Relaxed structures from a DFT study of Cl substituting for Ni at the coincidence interface of NiAl(110) with O-terminated α-quartz SiO2(0001)

They can include metastable forms and reference structures, such as a clean host or a free molecule. Learned potentials proposed many of the starting structures, and made any amorphous part.

A slab (Al92ClNi91O96Si40, net moment 2 μB), relaxed in r2SCAN with the first 54 atoms held:
320
Lattice="8.5906 0 0 0 20.2483 0 0 0 36.5" pbc="T T F"
Si 1.721 12.199 15.049
O 2.204 10.683 15.067
Si 1.805 7.101 15.336
Si 5.924 9.851 15.316
Si 1.688 17.089 15.341
Si 6.051 14.707 15.378
Si 6.151 19.43 15.353
Si 1.35 2.234 15.541
Si 5.831 4.633 15.468
O 5.475 0.411 16.125
O 1.165 8.38 16.137
O 6.087 8.532 16.229
O 5.422 11.062 16.289
O 6.557 13.489 16.318
O 2.344 15.921 16.283
O 1.01 3.581 16.354
O 2.326 6.003 16.386
O 5.229 15.69 16.383
O 0.728 17.831 16.438
O 6.41 18.176 16.367
O 6.87 3.853 16.504
Al 2.36 9.73 16.47
O 1.416 0.973 16.603
O 4.889 5.296 16.65
O 1.46 12.817 16.575
Al 8.49 4.444 17.481
Al 3.287 5 17.531
Al 5.874 12.322 17.498
Al 5.809 16.915 17.548
Al 3.006 16.685 17.829
Al 0.069 16.781 17.811
Al 0.117 0.612 17.944
Al 2.833 0.674 17.907
Al 5.644 0.659 17.853
Al 0.334 8.46 17.875
Al 0.188 12.48 17.932
Al 2.891 12.56 17.924
Ni 1.487 14.754 17.912
Al 5.774 8.43 17.958
Ni 4.417 14.513 18.017
Ni 7.367 14.653 18.017
Al 5.869 4.613 18.116
Ni 4.17 10.477 18.078
Ni 1.561 18.764 18.133
Ni 7.201 18.951 18.122
Ni 7.101 2.482 18.219
Ni 1.925 3.15 18.195
Ni 1.363 6.28 18.234
Ni 4.206 18.799 18.171
Ni 4.3 2.659 18.31
Ni 7.466 6.517 18.319
Ni 7.521 10.481 18.267
Ni 2.962 8.428 18.371
Ni 1.549 10.507 18.466
O 3.62 18.617 6.502
O 4.514 12.818 6.594
O 8.095 16.005 6.606
O 0.291 10.148 6.721
O 0.008 0.394 6.843
O 4.613 2.854 6.846
O 8.558 5.291 6.85
O 4.348 7.27 6.87
O 5.251 11.876 7.677
O 0.923 4.361 7.766
O 5.014 16.924 7.787
O 0.912 19.725 7.816
O 5.272 1.83 7.907
O 0.966 9.304 7.918
Si 3.85 18.122 8.015
O 5.217 6.63 8.069
Si 4.05 12.869 8.143
Si 7.528 16.323 8.05
Si 8.335 10.337 8.232
O 6.293 17.475 8.171
Si 8.287 0.369 8.43
Si 4.067 2.82 8.366
Si 8.297 5.2 8.44
Si 3.971 7.627 8.402
O 2.629 12.287 8.579
O 6.917 9.771 8.678
O 6.963 14.954 8.743
O 2.581 17.402 8.698
O 2.621 2.279 8.757
O 7.056 4.423 9.071
O 2.669 7.04 9.105
O 4.365 9.041 9.065
O 0.115 11.644 9.105
O 4.424 14.099 9.107
O 8.554 17.044 9.09
O 4.404 19.228 9.069
O 7.017 19.919 9.059
O 0.129 1.601 9.385
O 4.447 3.979 9.425
O 0.093 6.423 9.421
Si 5.734 9.574 9.749
Si 1.529 12.128 9.747
Si 5.808 14.618 9.796
Si 1.384 17.335 9.763
Si 5.695 19.638 9.929
Si 1.565 2.075 9.953
Si 5.846 4.386 10.13
Si 1.427 6.998 10.13
O 5.404 10.954 10.512
O 1.347 13.518 10.524
O 1.289 18.725 10.61
O 5.352 0.792 10.682
O 1.101 8.477 10.689
O 5.47 15.914 10.69
O 1.327 3.461 10.762
O 5.669 5.838 10.816
O 6.233 8.461 10.814
O 2.006 10.987 10.79
O 6.307 13.433 10.781
O 1.713 16.15 10.815
O 2.147 0.959 10.963
O 5.999 18.515 11.058
O 6.157 3.275 11.268
O 1.823 5.999 11.357
Si 1.655 9.666 11.636
Si 5.829 12.111 11.556
Si 1.589 14.736 11.551
Si 6.063 7.13 11.69
Si 5.787 17.074 11.747
Si 1.778 19.814 11.689
Si 5.725 1.824 11.849
Si 1.515 4.524 11.953
O 3.014 9.156 12.329
O 2.978 14.537 12.371
O 7.461 6.893 12.469
O 7.064 11.631 12.46
O 4.531 12.421 12.476
O 0.285 14.746 12.534
O 3.07 19.316 12.513
O 7.15 16.767 12.577
O 4.382 2.006 12.743
O 0.518 10.003 12.729
O 4.487 17.105 12.73
O 0.581 20.116 12.73
O 6.929 1.28 12.766
O 0.125 4.592 12.814
O 4.872 7.338 12.763
O 2.749 4.113 12.926
Si 3.886 13.626 13.338
Si 3.948 8.472 13.431
Si 8.174 15.881 13.443
Si 8.122 11.023 13.493
Si 3.876 18.369 13.533
Si 8.121 0.66 13.641
Si 8.047 5.869 13.561
Si 3.683 3.058 13.719
O 0.822 16.733 14.042
O 4.851 9.607 14.132
O 5.102 14.36 14.113
O 5.176 19.107 14.118
O 0.359 12.251 14.18
O 0.23 1.899 14.435
O 0.664 6.548 14.374
O 4.873 3.827 14.5
O 2.901 13.115 14.5
O 6.825 5.527 14.576
O 3.068 7.731 14.569
O 7.354 10.218 14.66
O 7.588 19.859 14.744
O 2.796 2.309 14.84
O 7.402 15.331 14.755
O 2.925 17.975 14.787
Ni 7.177 16.689 19.723
Ni 4.481 12.614 19.77
Ni 7.214 12.613 19.827
Ni 1.524 16.649 19.847
Ni 4.453 16.678 19.78
Ni 7.221 0.533 19.925
Al 0.119 14.62 19.905
Al 2.965 14.635 19.876
Al 5.851 14.644 19.906
Ni 1.518 0.439 19.983
Ni 4.357 0.491 19.988
Al 0.159 2.542 19.958
Ni 7.337 4.528 20.026
Ni 4.3 4.556 20.015
Al 5.812 6.529 20.038
Al 2.99 6.613 20.005
Ni 7.273 8.548 19.995
Al 5.837 10.588 19.982
Ni 1.553 12.591 20.02
Al 0.064 18.698 19.983
Al 5.8 18.742 19.989
Al 5.793 2.545 20.128
Ni 1.558 4.579 20.141
Ni 4.519 8.581 20.125
Al 2.917 18.687 20.055
Al 2.914 2.481 20.177
Al 0.157 6.57 20.217
Ni 1.479 8.595 20.247
Al 0.079 10.596 20.24
Al 3.059 10.559 20.17
Ni 1.542 14.631 21.894
Ni 7.246 14.649 21.932
Ni 4.413 14.662 21.904
Al 0.074 16.654 21.903
Al 2.966 16.654 21.91
Al 5.833 16.675 21.911
Al 0.08 0.475 21.996
Al 2.943 0.461 22.043
Al 5.821 0.475 22.013
Ni 7.283 2.496 22.021
Ni 4.41 6.537 22.044
Al 0.085 12.64 22.016
Al 3.014 12.634 21.999
Al 5.821 12.64 21.954
Ni 1.485 18.677 22.012
Ni 4.397 18.679 21.99
Ni 7.25 18.696 22.001
Ni 1.484 2.502 22.086
Ni 4.388 2.497 22.091
Al 0.102 4.529 22.115
Al 2.967 4.533 22.124
Al 5.827 4.519 22.073
Ni 7.229 6.519 22.091
Ni 1.589 6.562 22.136
Al 3.006 8.572 22.129
Al 5.865 8.563 22.104
Ni 1.57 10.608 22.145
Ni 4.458 10.602 22.11
Ni 7.205 10.624 22.112
Al 0.071 8.573 22.155
Ni 1.527 16.653 23.945
Ni 1.506 0.499 24.041
Ni 4.397 0.473 24.041
Ni 7.255 0.476 24.032
Ni 1.56 12.611 24.048
Ni 7.228 12.64 24.027
Al 0.09 14.644 23.971
Al 2.977 14.649 23.957
Al 5.821 14.665 23.965
Ni 4.389 16.691 23.961
Ni 7.25 16.676 23.988
Al 0.105 18.694 24.016
Al 2.93 18.696 23.999
Al 5.82 18.699 24.006
Al 0.084 2.516 24.097
Al 2.953 2.505 24.092
Al 5.84 2.491 24.092
Ni 1.528 4.548 24.148
Ni 4.417 4.506 24.142
Al 3 6.546 24.14
Al 5.822 6.54 24.134
Al 0.1 6.552 24.125
Ni 1.542 8.578 24.142
Ni 4.428 8.576 24.128
Al 0.085 10.606 24.109
Al 3.005 10.604 24.113
Al 5.838 10.612 24.133
Ni 4.416 12.631 24.081
Ni 7.252 4.534 24.162
Ni 7.256 8.582 24.156
Ni 1.544 14.627 25.949
Al 2.938 0.479 26.042
Al 0.079 12.636 26.013
Ni 4.388 14.681 25.964
Ni 7.225 14.673 26.004
Al 0.139 16.65 25.986
Al 2.936 16.668 26.009
Al 5.787 16.691 26.02
Ni 4.311 18.708 25.961
Ni 7.312 18.675 25.976
Al 5.831 0.419 26.077
Al 0.108 0.477 26.05
Ni 1.528 2.503 26.098
Ni 4.398 2.475 26.112
Ni 7.257 2.495 26.109
Al 2.973 4.508 26.146
Ni 1.567 6.551 26.122
Ni 7.252 6.561 26.142
Al 2.986 8.578 26.115
Al 5.815 8.561 26.133
Ni 1.542 10.601 26.07
Ni 4.435 10.61 26.139
Al 3.029 12.629 26.139
Al 5.829 12.674 26.146
Ni 1.529 18.691 26.084
Al 0.105 4.544 26.183
Al 5.823 4.519 26.181
Ni 4.395 6.543 26.197
Al 0.116 8.548 26.163
Ni 7.236 10.599 26.161
Ni 1.491 12.629 27.922
Ni 7.291 16.599 27.9
Ni 5.798 18.621 27.86
Ni 1.555 0.432 27.986
Ni 4.352 0.476 28
Ni 7.288 0.504 27.999
Ni 7.416 12.57 28.012
Al 0.11 14.6 28.047
Al 2.926 14.654 28.036
Ni 4.362 16.593 27.968
Ni 1.564 4.456 28.066
Ni 0.122 6.45 28.111
Ni 1.579 8.576 28.076
Ni 4.367 8.609 28.054
Ni 7.252 8.629 28.07
Al 2.927 10.617 28.135
Ni 1.476 16.714 28.069
Al 0.003 18.741 28.094
Al 3.07 18.653 28.148
Al 5.819 2.444 28.167
Al 0.117 2.457 28.219
Al 2.964 2.468 28.229
Ni 4.369 4.549 28.163
Ni 7.252 4.473 28.153
Al 5.906 6.628 28.225
Al 0.17 10.601 28.175
Al 5.812 10.555 28.224
Al 2.882 6.541 28.271
Cl 5.887 12.243 29.718
Al 5.848 19.995 29.711
Al 0.087 7.992 29.789
Al 5.903 17.249 29.766
Al 8.535 16.671 29.925
Al 5.827 4.528 29.999

A slab (Al92ClNi91O96Si40, net moment 2 μB), relaxed in r2SCAN with the first 54 atoms held:
320
Lattice="8.5906 0 0 0 20.2483 0 0 0 36.5" pbc="T T F"
Si 1.721 12.199 15.049
O 2.204 10.683 15.067
Si 1.805 7.101 15.336
Si 5.924 9.851 15.316
Si 1.688 17.089 15.341
Si 6.051 14.707 15.378
Si 6.151 19.43 15.353
Si 1.35 2.234 15.541
Si 5.831 4.633 15.468
O 5.475 0.411 16.125
O 1.165 8.38 16.137
O 6.087 8.532 16.229
O 5.422 11.062 16.289
O 6.557 13.489 16.318
O 2.344 15.921 16.283
O 1.01 3.581 16.354
O 2.326 6.003 16.386
O 5.229 15.69 16.383
O 0.728 17.831 16.438
O 6.41 18.176 16.367
O 6.87 3.853 16.504
Al 2.36 9.73 16.47
O 1.416 0.973 16.603
O 4.889 5.296 16.65
O 1.46 12.817 16.575
Al 8.49 4.444 17.481
Al 3.287 5 17.531
Al 5.874 12.322 17.498
Al 5.809 16.915 17.548
Al 3.006 16.685 17.829
Al 0.069 16.781 17.811
Al 0.117 0.612 17.944
Al 2.833 0.674 17.907
Al 5.644 0.659 17.853
Al 0.334 8.46 17.875
Al 0.188 12.48 17.932
Al 2.891 12.56 17.924
Ni 1.487 14.754 17.912
Al 5.774 8.43 17.958
Ni 4.417 14.513 18.017
Ni 7.367 14.653 18.017
Al 5.869 4.613 18.116
Ni 4.17 10.477 18.078
Ni 1.561 18.764 18.133
Ni 7.201 18.951 18.122
Ni 7.101 2.482 18.219
Ni 1.925 3.15 18.195
Ni 1.363 6.28 18.234
Ni 4.206 18.799 18.171
Ni 4.3 2.659 18.31
Ni 7.466 6.517 18.319
Ni 7.521 10.481 18.267
Ni 2.962 8.428 18.371
Ni 1.549 10.507 18.466
O 3.62 18.619 6.503
O 4.514 12.818 6.594
O 8.093 16.006 6.605
O 0.291 10.148 6.721
O 0.01 0.39 6.844
O 4.611 2.856 6.844
O 8.557 5.292 6.85
O 4.348 7.27 6.87
O 5.251 11.876 7.677
O 0.922 4.362 7.766
O 5.012 16.924 7.788
O 0.913 19.722 7.818
O 5.272 1.831 7.904
O 0.966 9.303 7.919
Si 7.526 16.323 8.049
Si 3.848 18.123 8.015
O 5.217 6.63 8.069
Si 4.05 12.869 8.143
Si 8.336 10.336 8.233
O 6.292 17.476 8.169
Si 8.289 0.367 8.43
Si 4.066 2.82 8.365
Si 8.296 5.2 8.441
Si 3.971 7.627 8.402
O 2.628 12.287 8.579
O 6.916 9.771 8.678
O 6.962 14.955 8.742
O 2.579 17.404 8.697
O 2.621 2.279 8.757
O 7.056 4.423 9.072
O 2.668 7.04 9.105
O 4.365 9.041 9.066
O 0.115 11.643 9.106
O 4.423 14.099 9.107
O 8.552 17.044 9.09
O 4.403 19.228 9.071
O 7.016 19.919 9.058
O 0.129 1.599 9.385
O 4.447 3.979 9.424
O 0.092 6.423 9.422
Si 5.734 9.573 9.749
Si 1.529 12.128 9.747
Si 5.807 14.618 9.795
Si 1.382 17.336 9.763
Si 5.695 19.638 9.929
Si 1.565 2.074 9.953
Si 5.845 4.386 10.13
Si 1.427 6.998 10.13
O 5.404 10.953 10.513
O 1.348 13.518 10.525
O 1.287 18.725 10.611
O 5.352 0.792 10.682
O 1.101 8.476 10.689
O 5.471 15.913 10.691
O 1.327 3.46 10.762
O 5.668 5.837 10.816
O 6.234 8.46 10.813
O 2.007 10.986 10.79
O 6.307 13.432 10.779
O 1.712 16.149 10.814
O 2.147 0.958 10.963
O 5.999 18.515 11.058
O 6.157 3.275 11.268
O 1.823 5.998 11.356
Si 1.654 9.666 11.636
Si 5.829 12.111 11.555
Si 1.588 14.737 11.551
Si 6.063 7.129 11.69
Si 5.788 17.074 11.747
Si 1.778 19.813 11.689
Si 5.725 1.824 11.849
Si 1.516 4.523 11.953
O 3.014 9.156 12.33
O 2.977 14.538 12.372
O 7.461 6.892 12.469
O 7.064 11.632 12.461
O 4.53 12.423 12.475
O 0.285 14.747 12.534
O 3.071 19.315 12.512
O 7.15 16.767 12.577
O 4.382 2.006 12.743
O 0.517 10.004 12.728
O 4.487 17.105 12.73
O 0.581 20.116 12.731
O 6.929 1.28 12.766
O 0.125 4.592 12.815
O 4.872 7.339 12.763
O 2.749 4.112 12.925
Si 3.886 13.627 13.338
Si 3.948 8.472 13.431
Si 8.174 15.881 13.443
Si 8.121 11.024 13.493
Si 3.876 18.368 13.533
Si 8.122 0.66 13.641
Si 8.047 5.868 13.561
Si 3.683 3.058 13.72
O 0.822 16.733 14.042
O 4.851 9.607 14.132
O 5.102 14.361 14.113
O 5.176 19.108 14.118
O 0.358 12.251 14.18
O 0.23 1.9 14.435
O 0.664 6.548 14.373
O 4.873 3.826 14.5
O 2.901 13.115 14.499
O 6.825 5.526 14.576
O 3.069 7.731 14.57
O 7.354 10.218 14.66
O 7.588 19.859 14.744
O 2.796 2.309 14.84
O 7.402 15.331 14.755
O 2.925 17.975 14.787
Ni 7.176 16.691 19.717
Ni 4.48 12.612 19.77
Ni 7.215 12.613 19.827
Ni 1.525 16.652 19.845
Ni 4.454 16.677 19.777
Ni 7.222 0.535 19.929
Al 0.121 14.621 19.898
Al 2.963 14.635 19.867
Al 5.853 14.643 19.896
Ni 1.517 0.436 19.987
Ni 4.359 0.492 19.993
Al 0.158 2.539 19.964
Ni 7.339 4.528 20.025
Ni 4.298 4.554 20.014
Al 5.811 6.527 20.04
Al 2.989 6.611 20.008
Ni 7.273 8.545 19.997
Al 5.838 10.586 19.982
Ni 1.552 12.59 20.02
Al 0.061 18.7 19.987
Al 5.801 18.743 19.993
Al 5.794 2.544 20.131
Ni 1.558 4.577 20.142
Ni 4.517 8.579 20.129
Al 2.92 18.689 20.058
Al 2.913 2.479 20.18
Al 0.157 6.568 20.219
Ni 1.479 8.591 20.248
Al 0.079 10.593 20.238
Al 3.058 10.554 20.169
Ni 1.543 14.635 21.881
Ni 7.25 14.645 21.909
Ni 4.412 14.651 21.881
Al 0.067 16.656 21.892
Al 2.978 16.653 21.901
Al 5.832 16.671 21.904
Al 0.078 0.472 22.005
Al 5.822 0.473 22.022
Ni 7.281 2.495 22.031
Ni 4.408 6.532 22.049
Al 0.083 12.636 22.014
Al 3.01 12.63 21.993
Al 5.828 12.634 21.95
Ni 1.488 18.678 22.013
Ni 4.402 18.677 22.003
Ni 7.244 18.69 22.017
Al 2.945 0.459 22.052
Ni 1.484 2.498 22.095
Ni 4.389 2.496 22.095
Al 0.104 4.527 22.117
Al 2.966 4.529 22.126
Al 5.827 4.518 22.072
Ni 7.229 6.521 22.096
Ni 1.591 6.561 22.14
Al 3.004 8.569 22.136
Al 5.863 8.559 22.105
Ni 1.567 10.602 22.145
Ni 4.455 10.599 22.104
Ni 7.21 10.618 22.112
Al 0.074 8.569 22.159
Al 0.105 14.641 23.944
Al 2.966 14.642 23.936
Al 5.82 14.659 23.933
Ni 1.534 16.66 23.898
Ni 1.546 12.602 24.046
Ni 7.239 12.631 24.046
Ni 4.402 16.683 23.971
Ni 7.234 16.672 23.987
Al 0.095 18.695 24.021
Al 2.945 18.697 24.009
Al 5.819 18.691 24.03
Ni 1.509 0.493 24.051
Ni 4.405 0.467 24.058
Ni 7.247 0.47 24.053
Al 0.085 2.511 24.105
Al 2.955 2.501 24.1
Al 5.838 2.489 24.102
Ni 4.417 4.507 24.138
Al 3.002 6.549 24.149
Al 5.819 6.539 24.14
Al 0.1 6.552 24.128
Ni 4.43 8.581 24.138
Al 0.084 10.601 24.112
Al 3.003 10.602 24.11
Al 5.835 10.613 24.117
Ni 4.419 12.628 24.052
Ni 1.529 4.543 24.154
Ni 7.25 4.528 24.154
Ni 1.539 8.58 24.158
Ni 7.252 8.578 24.157
Ni 4.37 14.676 25.922
Ni 7.269 14.693 25.922
Al 0.176 16.657 25.92
Ni 1.537 14.599 25.962
Al 2.91 16.66 25.953
Ni 4.336 18.683 26.013
Ni 7.288 18.652 26.021
Al 5.83 0.408 26.108
Al 0.1 0.472 26.058
Al 2.949 0.476 26.054
Ni 1.529 2.5 26.111
Ni 4.401 2.477 26.119
Ni 7.255 2.491 26.118
Ni 1.566 6.561 26.122
Ni 7.251 6.563 26.136
Al 2.993 8.597 26.128
Al 5.819 8.571 26.143
Ni 1.539 10.61 26.071
Ni 4.457 10.64 26.128
Ni 7.208 10.62 26.136
Al 0.041 12.62 26.062
Al 3.038 12.623 26.094
Al 5.838 12.725 26.139
Al 5.785 16.651 26.083
Ni 1.532 18.712 26.054
Al 0.104 4.548 26.181
Al 2.973 4.515 26.152
Al 5.823 4.525 26.185
Ni 4.4 6.556 26.216
Al 0.1 8.558 26.183
Ni 7.438 16.589 27.841
Ni 1.538 12.643 27.885
Ni 4.202 16.599 27.931
Ni 1.547 0.443 27.988
Ni 4.348 0.467 28.026
Ni 7.298 0.483 28.024
Al 0.039 14.51 28.003
Ni 5.82 14.654 28.004
Ni 1.49 16.661 28.011
Ni 5.803 18.525 27.97
Ni 1.552 4.485 28.069
Ni 0.105 6.497 28.11
Ni 1.581 8.606 28.073
Ni 4.382 8.652 28.071
Ni 7.232 8.755 28.108
Al 0.155 10.684 28.137
Al 2.995 14.585 28.06
Al 0.048 18.727 28.1
Al 0.117 2.467 28.225
Al 2.961 2.483 28.233
Al 5.821 2.452 28.166
Ni 7.261 4.484 28.154
Ni 4.367 4.569 28.166
Al 5.94 6.671 28.232
Al 2.927 10.646 28.153
Al 5.793 10.663 28.197
Al 3.017 18.672 28.157
Al 2.881 6.57 28.27
Cl 5.833 12.609 29.393
Al 5.87 16.702 29.57
Al 5.844 19.982 29.699
Al 0.082 8.047 29.782
Al 8.584 16.571 29.921
Al 5.832 4.556 29.989

A slab (Al92ClNi91O96Si40, net moment 1.6 μB), relaxed in r2SCAN with the first 54 atoms held:
320
Lattice="8.5906 0 0 0 20.2483 0 0 0 36.5" pbc="T T F"
Si 1.721 12.199 15.049
O 2.204 10.683 15.067
Si 1.805 7.101 15.336
Si 5.924 9.851 15.316
Si 1.688 17.089 15.341
Si 6.051 14.707 15.378
Si 6.151 19.43 15.353
Si 1.35 2.234 15.541
Si 5.831 4.633 15.468
O 5.475 0.411 16.125
O 1.165 8.38 16.137
O 6.087 8.532 16.229
O 5.422 11.062 16.289
O 6.557 13.489 16.318
O 2.344 15.921 16.283
O 1.01 3.581 16.354
O 2.326 6.003 16.386
O 5.229 15.69 16.383
O 0.728 17.831 16.438
O 6.41 18.176 16.367
O 6.87 3.853 16.504
Al 2.36 9.73 16.47
O 1.416 0.973 16.603
O 4.889 5.296 16.65
O 1.46 12.817 16.575
Al 8.49 4.444 17.481
Al 3.287 5 17.531
Al 5.874 12.322 17.498
Al 5.809 16.915 17.548
Al 3.006 16.685 17.829
Al 0.069 16.781 17.811
Al 0.117 0.612 17.944
Al 2.833 0.674 17.907
Al 5.644 0.659 17.853
Al 0.334 8.46 17.875
Al 0.188 12.48 17.932
Al 2.891 12.56 17.924
Ni 1.487 14.754 17.912
Al 5.774 8.43 17.958
Ni 4.417 14.513 18.017
Ni 7.367 14.653 18.017
Al 5.869 4.613 18.116
Ni 4.17 10.477 18.078
Ni 1.561 18.764 18.133
Ni 7.201 18.951 18.122
Ni 7.101 2.482 18.219
Ni 1.925 3.15 18.195
Ni 1.363 6.28 18.234
Ni 4.206 18.799 18.171
Ni 4.3 2.659 18.31
Ni 7.466 6.517 18.319
Ni 7.521 10.481 18.267
Ni 2.962 8.428 18.371
Ni 1.549 10.507 18.466
O 3.619 18.618 6.503
O 4.514 12.817 6.594
O 8.093 16.005 6.605
O 0.291 10.148 6.721
O 0.008 0.394 6.843
O 4.613 2.854 6.846
O 8.557 5.291 6.85
O 4.348 7.269 6.87
O 5.251 11.876 7.677
O 0.923 4.362 7.766
O 5.014 16.925 7.785
O 0.911 19.724 7.816
O 5.273 1.829 7.907
O 0.966 9.303 7.919
Si 7.527 16.323 8.049
Si 3.85 18.122 8.016
O 5.217 6.63 8.069
Si 4.05 12.869 8.143
Si 8.336 10.337 8.232
O 6.293 17.476 8.169
Si 8.287 0.369 8.429
Si 4.067 2.82 8.366
Si 8.297 5.2 8.44
Si 3.971 7.627 8.402
O 2.629 12.287 8.579
O 6.917 9.771 8.678
O 6.962 14.954 8.742
O 2.581 17.401 8.699
O 2.621 2.279 8.757
O 7.056 4.423 9.072
O 2.669 7.04 9.105
O 4.365 9.041 9.065
O 0.115 11.643 9.105
O 4.424 14.099 9.107
O 8.554 17.044 9.089
O 4.404 19.228 9.07
O 7.016 19.92 9.058
O 0.129 1.6 9.385
O 4.447 3.979 9.424
O 0.093 6.423 9.421
Si 5.735 9.573 9.749
Si 1.529 12.128 9.747
Si 5.808 14.618 9.795
Si 1.383 17.335 9.763
Si 5.695 19.638 9.929
Si 1.565 2.074 9.953
Si 5.846 4.386 10.13
Si 1.427 6.998 10.13
O 5.404 10.953 10.512
O 1.347 13.518 10.524
O 1.288 18.725 10.61
O 5.352 0.792 10.682
O 1.102 8.477 10.688
O 5.47 15.913 10.69
O 1.328 3.461 10.762
O 5.669 5.838 10.816
O 6.234 8.461 10.814
O 2.007 10.986 10.79
O 6.307 13.432 10.78
O 1.712 16.149 10.815
O 2.147 0.959 10.963
O 6 18.515 11.058
O 6.157 3.275 11.268
O 1.823 5.999 11.357
Si 1.655 9.666 11.636
Si 5.829 12.111 11.555
Si 1.589 14.736 11.551
Si 6.063 7.13 11.69
Si 5.788 17.074 11.746
Si 1.778 19.813 11.689
Si 5.725 1.824 11.849
Si 1.515 4.524 11.953
O 3.014 9.156 12.33
O 2.978 14.537 12.372
O 7.461 6.893 12.469
O 7.064 11.631 12.46
O 4.531 12.422 12.476
O 0.285 14.746 12.534
O 3.07 19.315 12.512
O 7.151 16.767 12.577
O 4.381 2.006 12.743
O 0.518 10.003 12.728
O 4.488 17.105 12.73
O 0.581 20.116 12.73
O 6.929 1.28 12.766
O 0.125 4.592 12.815
O 4.872 7.338 12.763
O 2.749 4.112 12.926
Si 3.886 13.626 13.338
Si 3.948 8.472 13.431
Si 8.174 15.881 13.443
Si 8.122 11.023 13.493
Si 3.876 18.368 13.533
Si 8.121 0.66 13.641
Si 8.047 5.869 13.561
Si 3.683 3.058 13.72
O 0.822 16.733 14.042
O 4.851 9.607 14.132
O 5.101 14.36 14.113
O 5.176 19.107 14.118
O 0.359 12.251 14.18
O 0.23 1.9 14.435
O 0.664 6.548 14.374
O 4.874 3.827 14.499
O 2.901 13.115 14.499
O 6.825 5.526 14.576
O 3.068 7.731 14.569
O 7.354 10.218 14.66
O 7.588 19.859 14.744
O 2.796 2.309 14.84
O 7.402 15.331 14.755
O 2.925 17.974 14.787
Ni 7.177 16.691 19.718
Ni 4.482 12.614 19.766
Ni 7.213 12.616 19.825
Ni 4.452 16.68 19.782
Ni 7.22 0.533 19.925
Al 0.121 14.622 19.902
Al 2.966 14.637 19.874
Al 5.851 14.647 19.902
Ni 1.527 16.65 19.852
Ni 1.518 0.438 19.986
Ni 4.359 0.492 19.995
Al 0.159 2.54 19.959
Ni 7.339 4.527 20.025
Ni 4.298 4.556 20.015
Al 5.812 6.528 20.04
Al 2.99 6.613 20.007
Ni 7.272 8.549 19.998
Al 5.837 10.589 19.978
Ni 1.554 12.591 20.016
Al 0.064 18.698 19.989
Al 5.801 18.742 19.995
Al 5.794 2.546 20.129
Ni 1.557 4.578 20.14
Ni 4.52 8.58 20.126
Al 2.918 18.688 20.064
Al 2.913 2.478 20.176
Al 0.155 6.57 20.218
Ni 1.478 8.593 20.244
Al 0.077 10.596 20.235
Al 3.062 10.557 20.165
Al 5.822 12.637 21.949
Ni 1.543 14.636 21.888
Ni 7.251 14.645 21.918
Ni 4.414 14.664 21.896
Al 0.074 16.657 21.906
Al 2.966 16.659 21.923
Al 5.84 16.675 21.913
Al 0.081 0.475 22.002
Al 2.941 0.458 22.049
Al 5.823 0.476 22.019
Ni 7.287 2.501 22.021
Al 0.083 12.639 22.009
Al 3.02 12.636 21.987
Ni 1.482 18.681 22.03
Ni 4.404 18.677 22.009
Ni 7.251 18.699 22.016
Ni 1.484 2.497 22.088
Ni 4.384 2.499 22.087
Al 0.103 4.529 22.116
Al 2.965 4.532 22.123
Al 5.828 4.521 22.071
Ni 4.408 6.539 22.054
Ni 7.231 6.525 22.098
Ni 1.589 6.558 22.137
Al 3 8.569 22.128
Al 5.865 8.561 22.104
Ni 1.574 10.609 22.128
Ni 4.457 10.598 22.102
Ni 7.204 10.621 22.103
Al 0.077 8.571 22.154
Al 2.958 14.657 23.941
Al 5.83 14.652 23.942
Ni 4.397 0.47 24.043
Ni 7.257 0.48 24.036
Ni 1.568 12.614 24.019
Ni 7.229 12.619 24.028
Al 0.115 14.645 23.955
Ni 1.509 16.68 23.964
Ni 4.409 16.686 23.973
Ni 7.258 16.666 24.003
Al 0.082 18.697 24.042
Al 2.955 18.698 24.018
Al 5.828 18.692 24.033
Ni 1.506 0.488 24.062
Al 0.085 2.515 24.099
Al 2.951 2.501 24.092
Al 5.838 2.499 24.083
Ni 4.414 4.504 24.137
Al 2.997 6.547 24.146
Al 5.819 6.542 24.139
Al 0.102 6.552 24.126
Ni 4.42 8.571 24.126
Ni 7.262 8.575 24.148
Al 0.101 10.602 24.091
Al 2.989 10.6 24.096
Al 5.837 10.608 24.12
Ni 4.414 12.624 24.074
Ni 1.529 4.543 24.15
Ni 7.25 4.535 24.16
Ni 1.541 8.577 24.154
Ni 7.3 14.639 25.925
Ni 4.354 14.686 25.906
Al 0.115 12.628 25.99
Ni 1.545 14.655 26.009
Al 0.101 16.669 26.042
Al 2.945 16.684 25.971
Ni 1.529 18.7 26.043
Ni 4.396 18.677 26.044
Al 0.085 0.478 26.068
Al 2.962 0.468 26.055
Al 5.825 0.467 26.054
Ni 1.531 2.502 26.1
Ni 4.39 2.5 26.104
Ni 7.255 2.517 26.102
Al 2.966 4.525 26.148
Ni 1.564 6.569 26.125
Ni 7.245 6.56 26.133
Al 2.992 8.587 26.133
Al 5.82 8.589 26.137
Ni 1.539 10.598 26.091
Ni 4.402 10.613 26.082
Ni 7.272 10.612 26.097
Al 2.997 12.633 26.106
Al 5.838 16.625 26.055
Ni 7.241 18.666 26.066
Al 5.818 4.529 26.185
Al 0.109 4.554 26.183
Ni 4.399 6.557 26.205
Al 0.106 8.555 26.179
Al 5.782 12.686 26.174
Ni 7.355 12.608 27.925
Ni 1.494 12.677 27.928
Ni 5.83 14.634 27.877
Ni 4.342 16.689 27.934
Ni 1.556 0.48 27.978
Ni 4.373 0.468 27.975
Ni 7.237 0.468 27.972
Ni 1.565 16.648 28.001
Ni 1.56 4.481 28.069
Ni 0.115 6.477 28.104
Ni 1.576 8.645 28.084
Ni 4.388 8.671 28.069
Ni 7.245 8.664 28.084
Al 5.845 10.661 28.146
Al 0.023 14.621 28.062
Al 3.083 14.611 28.065
Ni 7.268 16.729 28.122
Al 0.108 18.771 28.096
Al 5.817 2.432 28.165
Al 0.102 2.462 28.209
Al 2.968 2.488 28.225
Ni 7.257 4.48 28.151
Ni 4.356 4.575 28.164
Al 5.911 6.653 28.223
Al 0.132 10.67 28.21
Al 2.959 10.691 28.158
Al 2.955 18.7 28.166
Al 5.794 18.724 28.16
Al 2.875 6.587 28.268
Al 0.106 8.008 29.784
Al 5.687 16.043 29.752
Al 0.221 16.692 29.9
Al 5.823 4.531 29.981
Cl 5.426 15.933 31.84
